Relaxed structures from a DFT study of a free-standing (011) film of 8 cation layers cut from polar orthorhombic (Pca21) Hf0.5Zr0.5O2; polar axis c, Hf and Zr in alternate planes, 1×2 cell, with 1 × (OH⁻ added on the positive face and H⁺ added on the negative face) per 75 Å² cell

They can include metastable forms, forms that only their symmetry keeps from distorting, and reference structures, such as a clean host or a free molecule. Many lattices were held, and may come from another functional. Learned potentials proposed many of the starting structures, and made any amorphous part.

A film (2 H, 16 Hf, 65 O and 16 Zr atoms), relaxed in r2SCAN+rVV10:
99
Lattice="5.2481 0 0 0.0364 14.2837 0 0 0 31.5" pbc="T T F"
H 0.309 13.265 7.002
O 0.053 13.968 7.595
O 1.5 1.816 9.388
O 4.219 1.825 9.45
Hf 0.243 0.144 9.465
O 4.156 8.534 9.492
O 1.45 5.185 9.556
O 4.203 5.172 9.615
O 1.413 8.709 9.58
O 3.636 11.428 9.738
O 0.936 12.322 9.786
Zr 0.27 3.472 9.857
Hf 0.288 6.965 9.871
Zr 0.121 10.357 9.94
O 4.069 14.063 10.939
Hf 2.855 1.644 10.983
Zr 2.871 5.215 11.15
Hf 2.884 8.667 11.122
Zr 2.563 12.365 11.082
O 1.43 0.087 11.25
O 4.309 6.936 11.443
O 1.692 6.965 11.377
O 4.232 3.311 11.468
O 1.618 3.382 11.492
O 1.712 10.423 11.574
O 4.479 9.891 11.672
O 3.885 12.251 12.837
Zr 5.134 14.126 12.87
O 3.355 1.189 13.014
O 3.681 5.168 13.125
O 1.28 12.52 13.079
Hf 0.194 10.724 13.245
Hf 0.053 3.572 13.259
O 1.061 5.317 13.315
O 3.258 8.222 13.301
Zr 5.068 6.991 13.433
O 0.698 1.586 13.505
O 0.701 8.764 13.697
Hf 2.805 12.344 14.681
Zr 2.457 1.695 14.816
O 4.004 3.343 14.79
O 4.058 10.515 14.767
O 4.504 13.641 14.85
Hf 2.617 5.208 14.9
O 1.386 3.514 14.976
Zr 2.426 8.853 14.995
O 1.449 10.77 14.971
O 4.263 6.52 15.243
O 1.862 14.03 15.316
O 1.617 6.925 15.39
O 3.763 1.512 16.459
Hf 0.133 14.223 16.591
O 1.138 1.736 16.704
Zr 5.03 3.385 16.695
O 3.715 8.739 16.694
Zr 5.003 10.567 16.704
O 3.272 11.886 16.687
O 3.212 4.561 16.834
O 1.092 8.98 16.887
Hf 0.041 7.145 16.964
O 0.627 5.131 17.201
O 0.678 12.292 17.192
O 3.985 14.003 18.152
Hf 2.673 1.614 18.28
Zr 2.425 12.321 18.443
Zr 2.354 5.268 18.539
O 3.967 6.897 18.476
O 1.371 14.261 18.519
O 4.439 2.743 18.608
O 1.41 7.131 18.593
Hf 2.692 8.755 18.569
O 4.272 10.33 18.66
O 1.737 3.21 19.009
O 1.719 10.529 19.107
Zr 5.013 14.132 19.907
O 3.238 1.036 20.236
O 3.647 4.982 20.152
O 0.97 5.18 20.28
O 3.653 12.514 20.257
Hf 5.181 3.391 20.483
O 3.304 8.353 20.475
Hf 5.144 10.655 20.543
O 0.966 12.559 20.514
Zr 4.998 6.893 20.741
O 0.567 8.787 20.761
O 0.576 1.375 20.901
Hf 2.475 5.098 21.82
Zr 2.375 1.652 21.92
Hf 2.463 12.223 21.9
O 3.766 3.145 21.96
O 3.697 10.608 21.97
O 1.446 6.844 22.077
O 1.273 3.443 22.168
Zr 2.225 8.862 22.151
O 4.026 6.294 22.329
O 1.186 10.722 22.268
O 2.586 14.053 22.717
O 2.655 8.63 24.041
H 3.079 7.903 24.498

A film (2 H, 16 Hf, 65 O and 16 Zr atoms), relaxed in r2SCAN+rVV10:
99
Lattice="5.2481 0 0 0.0364 14.2837 0 0 0 31.7" pbc="T T F"
H 4.876 0.026 6.992
O 0.037 13.934 7.787
O 1.489 1.802 9.579
O 4.212 1.818 9.638
Hf 0.231 0.127 9.658
O 1.442 5.179 9.746
O 4.149 8.531 9.682
O 4.197 5.166 9.806
O 1.404 8.709 9.772
O 3.627 11.432 9.938
O 0.923 12.335 9.993
Zr 0.265 3.467 10.052
Hf 0.282 6.966 10.062
Zr 0.113 10.364 10.12
O 4.068 14.066 11.138
Hf 2.85 1.64 11.179
Zr 2.865 5.214 11.341
Hf 2.878 8.669 11.311
Zr 2.557 12.367 11.283
O 1.432 0.093 11.461
O 4.304 6.934 11.634
O 1.689 6.963 11.565
O 4.229 3.307 11.661
O 1.615 3.378 11.682
O 1.707 10.425 11.764
O 4.478 9.889 11.857
O 3.88 12.25 13.032
Zr 5.134 14.127 13.068
O 3.355 1.194 13.211
O 3.674 5.165 13.317
O 1.274 12.516 13.275
Hf 0.188 10.72 13.434
Hf 0.047 3.571 13.454
O 1.054 5.316 13.506
O 3.253 8.222 13.491
Zr 5.061 6.99 13.625
O 0.694 1.587 13.705
O 0.696 8.761 13.887
Hf 2.799 12.342 14.875
Zr 2.453 1.696 15.01
O 3.998 3.346 14.985
O 4.051 10.513 14.958
O 4.498 13.639 15.046
Hf 2.611 5.209 15.094
O 1.38 3.515 15.171
Zr 2.419 8.852 15.187
O 1.442 10.767 15.163
O 4.257 6.52 15.435
O 1.857 14.03 15.508
O 1.61 6.925 15.582
O 3.759 1.512 16.653
Hf 0.129 14.223 16.785
O 1.134 1.737 16.899
Zr 5.025 3.386 16.888
O 3.708 8.738 16.887
Zr 4.996 10.565 16.892
O 3.264 11.882 16.88
O 3.207 4.564 17.03
O 1.085 8.979 17.08
Hf 0.035 7.145 17.158
O 0.621 5.132 17.396
O 0.672 12.291 17.384
O 3.979 14.001 18.345
Hf 2.667 1.614 18.473
Zr 2.419 12.318 18.637
Zr 2.347 5.268 18.736
O 3.961 6.899 18.673
O 1.365 14.259 18.712
O 4.433 2.743 18.802
O 1.403 7.132 18.789
Hf 2.686 8.756 18.763
O 4.265 10.33 18.853
O 1.731 3.21 19.203
O 1.711 10.528 19.304
Zr 5.006 14.131 20.099
O 3.641 4.983 20.348
O 3.232 1.036 20.429
O 0.964 5.18 20.477
O 3.645 12.514 20.451
Hf 5.175 3.391 20.677
O 3.297 8.356 20.67
Hf 5.134 10.654 20.738
O 0.956 12.558 20.708
Zr 4.992 6.894 20.936
O 0.561 8.788 20.96
O 0.57 1.375 21.092
Hf 2.47 5.099 22.017
Zr 2.369 1.652 22.113
Hf 2.455 12.224 22.094
O 3.761 3.144 22.155
O 3.689 10.609 22.168
O 1.441 6.845 22.272
Zr 2.219 8.863 22.349
O 1.267 3.443 22.362
O 4.021 6.295 22.524
O 1.178 10.723 22.464
O 2.578 14.053 22.908
O 2.644 8.633 24.24
H 3.071 7.914 24.708
